Relaxed structures from a DFT study of one Sb atom on free-standing monolayer 1H-MoS2 with a 21.8° tilt boundary of pentagons and heptagons, with Mo-Mo bonds

They can include metastable forms and reference structures, such as a clean host or a free molecule. Learned potentials proposed many of the starting structures, and made any amorphous part.

A slab (Mo40S80Sb, net moment 1 μB), relaxed in r2SCAN+rVV10:
121
Lattice="16.932 0 0 0 20.971 0 0 0 17" pbc="T T F"
S 4.828 9.435 6.41
S 13.264 9.448 6.374
S 4.829 11.534 6.411
S 13.264 11.522 6.375
S 12.151 1.427 6.509
S 9.013 2.263 6.537
S 11.456 4.414 6.539
S 8.436 5.458 6.516
S 16.927 5.488 6.535
S 5.455 6.452 6.513
S 13.92 6.516 6.517
S 2.398 7.422 6.471
S 10.837 7.422 6.459
S 7.872 8.703 6.536
S 16.351 8.697 6.521
S 1.899 10.485 6.483
S 10.356 10.486 6.466
S 7.873 12.269 6.536
S 16.351 12.273 6.521
S 2.399 13.548 6.471
S 10.838 13.549 6.46
S 5.456 14.518 6.513
S 13.92 14.454 6.518
S 8.436 15.513 6.516
S 16.928 15.482 6.535
S 11.456 16.557 6.54
S 9.013 18.707 6.537
S 12.151 19.544 6.509
S 6.541 0 6.637
S 3.578 1.428 6.593
S 0.538 2.347 6.57
S 6.077 3.288 6.582
S 14.556 3.364 6.552
S 3.005 4.415 6.559
S 3.005 16.555 6.559
S 14.556 17.606 6.553
S 6.077 17.682 6.583
S 0.538 18.623 6.57
S 3.578 19.542 6.593
S 15.169 0 6.679
Mo 11.457 9.076 8.045
Mo 0.114 10.485 8.046
Mo 8.615 10.486 8.044
Mo 11.457 11.895 8.045
Mo 13.195 0 8.134
Mo 10.434 1.166 8.114
Mo 7.245 1.82 8.121
Mo 15.727 1.948 8.131
Mo 4.256 3.107 8.141
Mo 12.742 3.119 8.098
Mo 1.181 4.132 8.123
Mo 9.624 4.091 8.086
Mo 6.667 5.082 8.085
Mo 15.127 5.138 8.081
Mo 3.627 6.134 8.084
Mo 12.075 6.144 8.064
Mo 0.608 7.238 8.067
Mo 9.056 7.207 8.057
Mo 6.082 8.191 8.055
Mo 14.582 8.268 8.051
Mo 3.01 9.073 8.051
Mo 3.011 11.897 8.052
Mo 14.582 12.702 8.051
Mo 6.083 12.779 8.055
Mo 0.608 13.733 8.067
Mo 9.057 13.764 8.057
Mo 3.627 14.836 8.085
Mo 12.075 14.826 8.064
Mo 15.127 15.832 8.082
Mo 6.667 15.888 8.085
Mo 1.181 16.838 8.123
Mo 9.624 16.88 8.086
Mo 4.256 17.864 8.141
Mo 12.742 17.852 8.099
Mo 15.727 19.022 8.131
Mo 7.245 19.15 8.121
Mo 10.434 19.805 8.114
Mo 4.651 0 8.187
Mo 1.835 1.232 8.198
Mo 1.835 19.739 8.197
S 6.608 0 9.644
S 15.187 0 9.599
S 6.118 3.331 9.644
S 11.453 4.447 9.624
S 8.446 5.49 9.632
S 16.904 5.548 9.64
S 5.466 6.484 9.634
S 13.912 6.544 9.611
S 10.837 7.442 9.648
S 7.874 8.717 9.564
S 16.343 8.718 9.583
S 1.895 10.485 9.61
S 10.357 10.485 9.619
S 7.875 12.254 9.565
S 16.343 12.252 9.583
S 10.838 13.528 9.648
S 13.912 14.427 9.612
S 5.467 14.485 9.634
S 16.904 15.423 9.641
S 8.446 15.481 9.633
S 11.454 16.524 9.625
S 6.118 17.64 9.644
S 12.139 1.451 9.723
S 9.027 2.296 9.677
S 14.529 3.408 9.651
S 3.009 4.475 9.666
S 2.393 7.456 9.661
S 4.826 9.438 9.693
S 13.259 9.45 9.718
S 4.827 11.531 9.693
S 13.259 11.521 9.718
S 2.394 13.514 9.661
S 3.009 16.495 9.666
S 14.529 17.563 9.651
S 9.027 18.675 9.677
S 12.139 19.52 9.723
S 3.672 1.485 9.787
S 0.447 2.45 9.768
S 0.447 18.521 9.768
S 3.672 19.485 9.787
Sb 1.44 -0.001 10.626

A slab (Mo40S80Sb, net moment 1 μB), relaxed in r2SCAN+rVV10:
121
Lattice="16.932 0 0 0 20.971 0 0 0 17" pbc="T T F"
S 14.335 17.111 6.485
S 13.261 11.444 6.813
S 4.832 11.497 6.849
S 10.807 13.426 6.833
S 11.35 16.389 6.764
S 9.1 18.707 6.84
S 4.828 9.402 6.892
S 13.242 9.38 6.863
S 10.344 10.418 6.936
S 16.361 12.209 6.949
S 2.425 13.508 6.87
S 13.895 14.261 6.858
S 5.48 14.481 6.892
S 0.057 15.422 6.869
S 8.442 15.447 6.875
S 3.054 16.559 6.939
S 6.168 17.674 6.926
S 3.682 19.531 6.948
S 12.541 19.568 6.858
S 6.57 0.041 7.017
S 12.113 1.542 6.974
S 9.018 2.291 7.004
S 8.42 5.45 7.026
S 5.443 6.442 7.02
S 2.394 7.412 6.991
S 10.817 7.4 6.979
S 7.861 8.667 7.027
S 16.345 8.691 7.032
S 1.911 10.452 6.954
S 7.866 12.202 6.959
S 15.04 0.428 7.104
S 3.498 1.441 7.076
S 0.549 2.426 7.141
S 6.041 3.295 7.059
S 14.53 3.484 7.128
S 2.984 4.428 7.09
S 11.446 4.454 7.073
S 16.91 5.524 7.084
S 13.899 6.55 7.057
S 0.439 18.652 7.094
Mo 14.882 19.063 7.642
Mo 15.131 15.724 8.312
Mo 12.664 17.611 8.28
Mo 9.059 13.719 8.446
Mo 12.038 14.748 8.39
Mo 6.707 15.873 8.442
Mo 9.666 16.843 8.4
Mo 7.334 19.162 8.447
Mo 10.545 19.764 8.392
Mo 3.021 9.073 8.548
Mo 0.13 10.486 8.521
Mo 8.605 10.459 8.513
Mo 3.025 11.892 8.491
Mo 11.45 11.851 8.481
Mo 14.581 12.633 8.471
Mo 6.091 12.764 8.47
Mo 0.62 13.713 8.451
Mo 3.662 14.83 8.456
Mo 1.215 16.809 8.5
Mo 4.372 17.863 8.502
Mo 4.688 0.001 8.578
Mo 13.165 0.212 8.618
Mo 10.418 1.136 8.561
Mo 7.242 1.83 8.56
Mo 4.233 3.077 8.635
Mo 9.612 4.092 8.596
Mo 6.646 5.066 8.586
Mo 15.106 5.229 8.648
Mo 3.631 6.135 8.605
Mo 12.053 6.168 8.609
Mo 9.038 7.195 8.571
Mo 0.61 7.263 8.599
Mo 6.079 8.181 8.556
Mo 14.572 8.3 8.575
Mo 11.441 9.055 8.551
Mo 2.068 19.682 8.632
Mo 1.808 1.179 8.739
Mo 15.712 2.173 8.749
Mo 12.698 3.172 8.654
Mo 1.18 4.181 8.679
Sb 16.513 20.356 9.287
S 14.618 17.674 9.593
S 13.913 14.439 9.938
S 7.872 12.261 9.995
S 16.355 12.274 10.015
S 10.833 13.513 10.041
S 5.494 14.503 10.014
S 16.878 15.433 9.966
S 8.48 15.483 9.985
S 3.095 16.5 10.02
S 11.462 16.46 9.959
S 6.232 17.65 9.993
S 9.141 18.714 9.974
S 12.234 19.395 9.966
S 6.649 20.942 10.025
S 8.999 2.262 10.136
S 6.099 3.289 10.125
S 8.417 5.472 10.143
S 5.47 6.479 10.145
S 7.863 8.719 10.064
S 16.346 8.764 10.096
S 1.913 10.514 10.085
S 10.341 10.493 10.094
S 4.837 11.552 10.136
S 2.406 13.547 10.056
S 3.628 1.419 10.242
S 14.482 3.568 10.244
S 3.037 4.468 10.192
S 11.402 4.48 10.172
S 16.909 5.603 10.202
S 13.882 6.621 10.166
S 2.411 7.475 10.181
S 10.8 7.457 10.179
S 4.836 9.458 10.181
S 13.239 9.471 10.231
S 13.251 11.537 10.181
S 3.809 19.457 10.19
S 12.021 1.477 10.27
S 0.58 2.515 10.322
S 0.819 18.383 10.321
S 14.857 0.579 10.515

A slab (Mo40S80Sb, net moment 1 μB), relaxed in r2SCAN+rVV10:
121
Lattice="16.932 0 0 0 20.971 0 0 0 17" pbc="T T F"
S 13.257 9.445 6.43
S 13.256 11.52 6.43
S 2.396 7.422 6.52
S 10.835 7.413 6.519
S 4.831 9.434 6.458
S 1.898 10.483 6.53
S 10.352 10.483 6.52
S 4.83 11.533 6.458
S 2.396 13.544 6.519
S 10.834 13.553 6.518
S 12.163 1.42 6.596
S 9.012 2.246 6.608
S 6.072 3.267 6.641
S 14.567 3.356 6.647
S 2.998 4.414 6.617
S 11.458 4.401 6.614
S 8.435 5.443 6.575
S 16.916 5.499 6.594
S 5.457 6.443 6.563
S 13.914 6.513 6.583
S 7.873 8.695 6.587
S 16.343 8.7 6.572
S 7.872 12.27 6.587
S 16.343 12.266 6.572
S 5.457 14.524 6.563
S 13.913 14.452 6.581
S 8.435 15.523 6.575
S 16.915 15.466 6.593
S 2.998 16.553 6.616
S 11.458 16.564 6.613
S 14.567 17.609 6.646
S 6.072 17.7 6.641
S 9.012 18.72 6.608
S 12.164 19.546 6.596
S 3.531 1.42 6.657
S 0.529 2.365 6.654
S 0.529 18.601 6.652
S 3.531 19.547 6.657
S 6.504 20.969 6.703
S 15.206 20.969 6.824
Mo 6.66 5.069 8.139
Mo 3.628 6.135 8.134
Mo 12.07 6.142 8.13
Mo 0.605 7.249 8.12
Mo 9.052 7.199 8.113
Mo 6.082 8.187 8.103
Mo 14.576 8.272 8.109
Mo 3.012 9.073 8.098
Mo 11.45 9.073 8.101
Mo 0.112 10.483 8.095
Mo 8.61 10.482 8.096
Mo 3.012 11.894 8.098
Mo 11.449 11.893 8.101
Mo 14.576 12.693 8.108
Mo 6.081 12.781 8.103
Mo 0.604 13.717 8.119
Mo 9.051 13.766 8.112
Mo 3.627 14.832 8.133
Mo 12.07 14.824 8.129
Mo 6.66 15.898 8.139
Mo 10.432 1.162 8.194
Mo 7.232 1.807 8.187
Mo 15.739 1.977 8.239
Mo 4.246 3.093 8.197
Mo 12.746 3.117 8.184
Mo 9.619 4.081 8.153
Mo 1.176 4.158 8.185
Mo 15.123 5.15 8.157
Mo 15.122 15.815 8.155
Mo 1.175 16.808 8.183
Mo 9.619 16.885 8.152
Mo 12.746 17.848 8.183
Mo 4.245 17.874 8.196
Mo 15.738 18.988 8.238
Mo 7.232 19.159 8.186
Mo 10.432 19.804 8.193
Mo 13.196 20.968 8.221
Mo 1.807 1.241 8.284
Mo 1.806 19.725 8.282
Mo 4.607 20.969 8.255
S 7.87 8.712 9.616
S 16.339 8.727 9.637
S 16.339 12.239 9.637
S 7.868 12.253 9.616
S 9.014 2.288 9.745
S 6.103 3.319 9.703
S 14.526 3.433 9.744
S 11.444 4.448 9.696
S 3.019 4.481 9.72
S 8.435 5.483 9.691
S 16.903 5.577 9.704
S 5.466 6.481 9.683
S 13.904 6.556 9.678
S 10.828 7.442 9.707
S 2.397 7.46 9.71
S 4.827 9.438 9.74
S 1.897 10.483 9.658
S 10.348 10.483 9.674
S 4.826 11.53 9.74
S 2.396 13.506 9.71
S 10.827 13.524 9.707
S 13.903 14.409 9.677
S 5.465 14.486 9.683
S 16.903 15.388 9.702
S 8.435 15.483 9.69
S 3.017 16.485 9.719
S 11.444 16.518 9.695
S 14.526 17.532 9.743
S 6.102 17.647 9.703
S 9.014 18.678 9.745
S 6.564 20.969 9.712
S 3.62 1.497 9.84
S 12.135 1.45 9.804
S 13.25 9.448 9.776
S 13.25 11.518 9.775
S 3.618 19.471 9.839
S 12.135 19.515 9.803
S 15.174 20.968 9.823
S 0.476 2.534 9.872
S 0.475 18.431 9.869
Sb 0.729 20.969 10.57

A slab (Mo40S80Sb, net moment 1 μB), relaxed in r2SCAN+rVV10:
121
Lattice="16.932 0 0 0 20.971 0 0 0 17" pbc="T T F"
Sb 0.749 0 6.426
S 0.48 2.535 7.129
S 0.48 18.436 7.129
S 15.192 0 7.181
S 3.626 1.5 7.159
S 12.142 1.456 7.19
S 13.257 9.45 7.229
S 13.257 11.52 7.229
S 3.625 19.471 7.159
S 12.142 19.515 7.189
S 6.571 0 7.284
S 9.02 2.293 7.251
S 6.109 3.323 7.296
S 14.534 3.436 7.257
S 3.024 4.485 7.283
S 11.451 4.453 7.304
S 8.441 5.488 7.311
S 16.91 5.58 7.3
S 5.471 6.483 7.32
S 13.911 6.559 7.326
S 10.834 7.446 7.296
S 2.402 7.463 7.295
S 4.832 9.438 7.265
S 1.903 10.485 7.349
S 10.355 10.485 7.33
S 4.834 11.53 7.265
S 2.403 13.507 7.295
S 10.835 13.525 7.295
S 13.912 14.411 7.325
S 5.472 14.486 7.32
S 16.91 15.39 7.299
S 8.442 15.484 7.31
S 3.025 16.486 7.282
S 11.452 16.518 7.303
S 14.535 17.534 7.256
S 6.109 17.647 7.295
S 9.02 18.678 7.25
S 7.874 8.717 7.389
S 16.346 8.729 7.368
S 16.347 12.241 7.368
S 7.876 12.255 7.387
Mo 4.615 0 8.742
Mo 1.814 1.242 8.717
Mo 1.813 19.728 8.717
Mo 13.202 0 8.77
Mo 10.439 1.165 8.798
Mo 7.239 1.809 8.81
Mo 15.745 1.979 8.762
Mo 4.253 3.095 8.803
Mo 12.753 3.12 8.814
Mo 9.626 4.084 8.846
Mo 1.182 4.159 8.818
Mo 15.129 5.152 8.847
Mo 15.13 15.818 8.846
Mo 1.183 16.812 8.817
Mo 9.626 16.887 8.846
Mo 4.253 17.875 8.802
Mo 12.753 17.851 8.814
Mo 15.745 18.991 8.762
Mo 7.239 19.161 8.81
Mo 10.439 19.806 8.798
Mo 6.667 5.071 8.862
Mo 3.634 6.136 8.87
Mo 12.077 6.144 8.872
Mo 9.058 7.202 8.89
Mo 0.611 7.25 8.886
Mo 6.088 8.187 8.902
Mo 14.583 8.275 8.896
Mo 3.018 9.074 8.908
Mo 11.456 9.075 8.903
Mo 0.118 10.485 8.911
Mo 8.617 10.487 8.908
Mo 3.019 11.896 8.907
Mo 11.457 11.896 8.903
Mo 14.583 12.696 8.896
Mo 6.089 12.782 8.901
Mo 0.612 13.72 8.885
Mo 9.059 13.769 8.889
Mo 3.635 14.834 8.869
Mo 12.077 14.827 8.871
Mo 6.668 15.899 8.861
S 15.208 -0.001 10.175
S 6.512 0 10.293
S 3.539 1.421 10.341
S 0.535 2.365 10.347
S 0.535 18.605 10.347
S 3.539 19.549 10.341
S 12.169 1.421 10.397
S 9.02 2.246 10.387
S 6.08 3.268 10.358
S 14.572 3.357 10.354
S 3.005 4.414 10.386
S 11.464 4.402 10.386
S 8.442 5.444 10.426
S 16.922 5.499 10.41
S 5.464 6.443 10.441
S 13.92 6.515 10.421
S 7.879 8.698 10.416
S 16.349 8.701 10.434
S 7.881 12.275 10.416
S 16.35 12.27 10.433
S 5.465 14.527 10.439
S 13.92 14.456 10.42
S 8.443 15.527 10.425
S 16.923 15.471 10.409
S 3.006 16.556 10.385
S 11.465 16.569 10.385
S 14.572 17.613 10.354
S 6.08 17.703 10.357
S 9.02 18.725 10.387
S 12.169 19.55 10.397
S 2.402 7.423 10.486
S 10.841 7.415 10.484
S 4.837 9.435 10.548
S 1.904 10.486 10.475
S 10.359 10.486 10.484
S 4.838 11.534 10.547
S 2.403 13.547 10.485
S 10.842 13.557 10.483
S 13.263 9.448 10.574
S 13.263 11.523 10.574

A slab (Mo40S80Sb, net moment 1 μB), relaxed in r2SCAN+rVV10:
121
Lattice="16.932 0 0 0 20.971 0 0 0 17" pbc="T T F"
S 13.265 9.455 6.817
S 13.267 11.521 6.819
S 3.765 1.466 6.852
S 12.099 1.475 6.897
S 9.039 2.31 6.923
S 14.477 3.509 6.892
S 11.441 4.477 6.946
S 8.458 5.506 6.937
S 16.916 5.543 6.945
S 5.474 6.476 6.934
S 2.409 7.437 6.906
S 10.839 7.458 6.899
S 4.835 9.435 6.854
S 1.915 10.484 6.935
S 10.363 10.489 6.922
S 4.841 11.529 6.856
S 2.414 13.528 6.908
S 10.844 13.52 6.902
S 5.48 14.489 6.938
S 16.92 15.421 6.947
S 8.462 15.47 6.939
S 14.492 17.472 6.903
S 9.038 18.661 6.923
S 3.757 19.501 6.86
S 12.097 19.498 6.896
S 14.911 20.955 6.911
S 0.553 2.444 6.955
S 6.164 3.336 6.961
S 3.036 4.435 6.957
S 13.911 6.583 6.952
S 7.875 8.725 6.981
S 16.358 8.722 6.965
S 16.36 12.247 6.966
S 7.882 12.254 6.981
S 13.916 14.392 6.953
S 3.039 16.527 6.959
S 11.45 16.501 6.95
S 6.161 17.632 6.963
S 0.566 18.515 6.952
S 6.655 20.969 6.992
Mo 4.755 -0.001 8.501
Sb 16.892 0.027 8.508
Mo 10.412 1.175 8.5
Mo 2.154 1.264 8.502
Mo 7.295 1.841 8.5
Mo 15.494 2.142 8.501
Mo 4.352 3.103 8.499
Mo 12.715 3.186 8.5
Mo 9.636 4.123 8.499
Mo 1.188 4.173 8.5
Mo 6.698 5.109 8.499
Mo 15.107 5.193 8.499
Mo 3.648 6.133 8.498
Mo 12.069 6.178 8.499
Mo 9.065 7.234 8.499
Mo 0.613 7.253 8.499
Mo 6.09 8.197 8.498
Mo 14.589 8.307 8.499
Mo 3.024 9.071 8.499
Mo 11.466 9.086 8.5
Mo 0.132 10.484 8.5
Mo 8.621 10.491 8.499
Mo 3.028 11.893 8.5
Mo 11.468 11.889 8.501
Mo 14.592 12.667 8.501
Mo 6.097 12.769 8.501
Mo 0.617 13.713 8.501
Mo 9.07 13.744 8.501
Mo 3.654 14.831 8.501
Mo 12.076 14.798 8.502
Mo 15.114 15.778 8.502
Mo 6.7 15.862 8.502
Mo 1.192 16.789 8.503
Mo 9.64 16.851 8.502
Mo 12.724 17.796 8.502
Mo 4.349 17.863 8.501
Mo 15.533 18.838 8.504
Mo 7.293 19.128 8.501
Mo 2.133 19.7 8.502
Mo 10.41 19.797 8.501
Mo 13.096 20.968 8.502
S 6.655 -0.001 10.009
S 0.552 2.447 10.048
S 6.164 3.338 10.038
S 3.037 4.436 10.041
S 13.91 6.583 10.046
S 7.875 8.724 10.016
S 16.358 8.721 10.034
S 16.36 12.245 10.035
S 7.882 12.253 10.02
S 13.915 14.391 10.05
S 3.041 16.527 10.045
S 6.161 17.633 10.04
S 3.767 1.468 10.149
S 12.098 1.476 10.104
S 9.039 2.31 10.077
S 14.476 3.511 10.107
S 11.44 4.478 10.052
S 8.457 5.507 10.061
S 16.916 5.544 10.054
S 5.474 6.477 10.062
S 2.409 7.436 10.092
S 10.838 7.457 10.099
S 4.835 9.434 10.144
S 1.915 10.482 10.065
S 10.362 10.487 10.078
S 4.841 11.528 10.144
S 2.414 13.527 10.094
S 10.844 13.519 10.101
S 5.48 14.489 10.064
S 16.92 15.42 10.058
S 8.461 15.469 10.064
S 11.449 16.5 10.054
S 14.492 17.47 10.103
S 0.567 18.515 10.055
S 9.038 18.662 10.079
S 3.758 19.501 10.142
S 12.096 19.499 10.107
S 14.908 20.956 10.096
S 13.265 9.454 10.182
S 13.267 11.52 10.183
